Relaxed structures: P21/c LaTaO4(100) on P63/m Si3N4(10-10)

1 cell of LaTaO4(100) on 2 of Si3N4(10-10), with [010] along [0001]; the film is strained by +4.4% and −2.6% in the plane and −1.1% along its normal. The learned potential PET-MAD placed the film on the substrate, for up to three pairs of terminations. DFT then relaxed up to 6 Å on each side of the interface, with the rest of the substrate held and the rest of the film rigid, and the same atoms of each slab alone.

The strained slab of P21/c LaTaO4(100) alone (12 La, 48 O and 12 Ta atoms), relaxed in r2SCAN+rVV10:
72
Lattice="5.8054 0 0 0 7.5971 0 0 0 33.6" pbc="T T F"
O 1.915 0.591 6.633
O 4.677 4.389 6.634
O 4.792 0.254 6.934
O 1.801 4.054 6.936
La 0.3 2.293 7.352
La 0.486 6.093 7.361
Ta 3.224 0.465 8
Ta 3.369 4.263 8.002
O 3.771 2.345 8.188
O 2.823 6.144 8.188
O 1.402 0.909 9.056
O 5.189 4.708 9.058
O 4.353 0.139 9.725
O 2.243 3.938 9.728
O 5.66 2.523 10.546
O 0.933 6.322 10.544
Ta 0.283 0.583 10.645
Ta 0.504 4.381 10.646
O 1.756 0.878 11.88
La 3.432 2.611 11.928
O 4.836 4.676 11.878
La 3.16 6.409 11.928
O 4.88 0.525 12.242
O 1.711 4.325 12.244
O 4.615 2.783 13.966
O 1.976 6.582 13.967
La 0.258 0.696 14.283
O 1.935 2.431 14.334
La 0.527 4.494 14.285
O 4.655 6.228 14.331
O 3.832 0.78 15.613
Ta 3.386 2.688 15.572
O 2.76 4.578 15.614
Ta 3.205 6.488 15.572
O 5.213 3.225 16.397
O 1.38 7.025 16.399
O 2.31 2.415 17.201
O 4.283 6.216 17.2
O 5.667 1.061 17.991
Ta 0.482 2.947 18.029
O 0.925 4.859 17.991
Ta 0.306 6.746 18.029
La 3.432 1.141 19.316
O 4.836 3.206 19.266
La 3.16 4.939 19.316
O 1.756 7.005 19.268
O 1.711 2.855 19.632
O 4.88 6.652 19.631
O 4.615 1.313 21.354
O 1.976 5.112 21.355
O 1.935 0.961 21.722
La 0.527 3.024 21.673
O 4.655 4.758 21.719
La 0.258 6.823 21.671
Ta 3.406 1.252 22.958
O 2.756 3.114 23.032
Ta 3.188 5.051 22.959
O 3.836 6.912 23.029
O 5.134 1.706 23.877
O 1.459 5.506 23.88
O 2.287 0.932 24.545
O 4.31 4.733 24.541
O 0.858 3.305 25.416
O 5.736 7.104 25.418
Ta 0.46 1.396 25.601
Ta 0.332 5.194 25.602
La 3.22 3.368 26.243
La 3.379 7.167 26.251
O 4.702 1.587 26.67
O 1.895 5.385 26.671
O 1.776 1.265 26.968
O 4.816 5.064 26.966
